Relaxed structures: Pm-3m Ca3BiN(110) on Fm-3m Na2Te(110)

1 cell of Ca3BiN(110) on 1 of Na2Te(110), with [001] along [1-10]; the film is strained by +4.7% and +4.7% in the plane and −1.7% along its normal. The learned potential PET-MAD placed the film on the substrate, for up to three pairs of terminations. DFT then relaxed up to 6 Å on each side of the interface, with the rest of the substrate held and the rest of the film rigid, and the same atoms of each slab alone.

The interface (7 Bi, 21 Ca, 7 N, 16 Na and 8 Te atoms), relaxed in r2SCAN+rVV10:
59
Lattice="5.1078 0 0 0 7.2235 0 0 0 57.6" pbc="T T F"
Na 0.009 1.986 7.32
Te 2.564 3.611 7.258
Na 0.009 5.235 7.325
Te 5.107 0.002 9.698
Na 2.555 1.823 9.765
Na 2.553 5.4 9.762
Na 0 1.806 12.306
Te 2.554 3.612 12.306
Na 0 5.418 12.306
Te 0 0 14.86
Na 2.554 1.806 14.86
Na 2.554 5.418 14.86
Na 0 1.806 17.414
Te 2.554 3.612 17.414
Na 0 5.418 17.414
Te 0 0 19.968
Na 2.554 1.806 19.968
Na 2.554 5.418 19.968
Na 5.104 1.824 22.516
Na 5.102 5.39 22.46
Te 2.55 3.59 22.563
Na 2.541 5.757 24.66
Te 5.098 0.087 24.976
Na 2.542 2.094 25.597
Ca 5.066 5.454 27.441
Bi 2.51 3.689 28.592
N 5.037 7.025 29.001
Ca 2.523 7.213 28.953
Ca 5.064 1.879 30.191
Ca 5.061 5.42 30.652
N 5.057 3.485 32.146
Ca 2.509 3.45 32.155
Bi 2.502 7.139 32.212
Ca 5.059 1.658 33.851
Ca 5.058 5.271 33.854
Bi 2.504 3.464 35.547
Ca 2.505 7.077 35.548
N 5.059 7.078 35.548
Ca 5.058 1.659 37.244
Ca 5.059 5.27 37.241
Ca 2.505 3.466 38.938
N 5.059 3.466 38.938
Bi 2.504 7.076 38.937
Ca 5.059 1.658 40.631
Ca 5.058 5.271 40.634
Bi 2.504 3.464 42.327
Ca 2.505 7.077 42.328
N 5.059 7.078 42.328
Ca 5.058 1.659 44.025
Ca 5.059 5.27 44.021
Ca 2.507 3.432 45.707
N 5.056 3.465 45.689
Bi 2.5 7.151 45.67
Ca 5.061 5.37 47.22
Ca 5.063 1.818 47.639
N 5.051 6.927 49.005
Ca 2.509 7.182 48.989
Bi 2.505 3.624 49.112
Ca 5.056 5.209 50.387

The strained slab of Pm-3m Ca3BiN(110) alone (7 Bi, 21 Ca and 7 N atoms), relaxed in r2SCAN+rVV10:
35
Lattice="5.1078 0 0 0 7.2235 0 0 0 36" pbc="T T F"
Ca 5.051 5.187 6.554
Bi 2.498 3.648 7.814
N 5.041 6.921 7.923
Ca 2.508 7.168 7.95
Ca 5.054 1.827 9.287
Ca 5.053 5.381 9.707
Ca 2.501 3.443 11.222
N 5.05 3.471 11.217
Bi 2.498 7.145 11.245
Ca 5.052 1.652 12.912
Ca 5.052 5.265 12.915
Bi 2.498 3.458 14.608
Ca 2.498 7.071 14.609
N 5.053 7.072 14.609
Ca 5.052 1.653 16.305
Ca 5.052 5.264 16.302
Ca 2.498 3.46 17.999
N 5.053 3.46 17.999
Bi 2.498 7.07 17.998
Ca 5.052 1.652 19.692
Ca 5.052 5.265 19.695
Bi 2.498 3.458 21.389
Ca 2.498 7.071 21.389
N 5.053 7.072 21.389
Ca 5.052 1.653 23.086
Ca 5.052 5.264 23.082
Bi 2.494 7.144 24.731
Ca 2.5 3.426 24.768
N 5.05 3.459 24.75
Ca 5.054 5.364 26.281
Ca 5.057 1.812 26.7
N 5.045 6.921 28.066
Ca 2.502 7.176 28.05
Bi 2.498 3.618 28.173
Ca 5.05 5.203 29.448
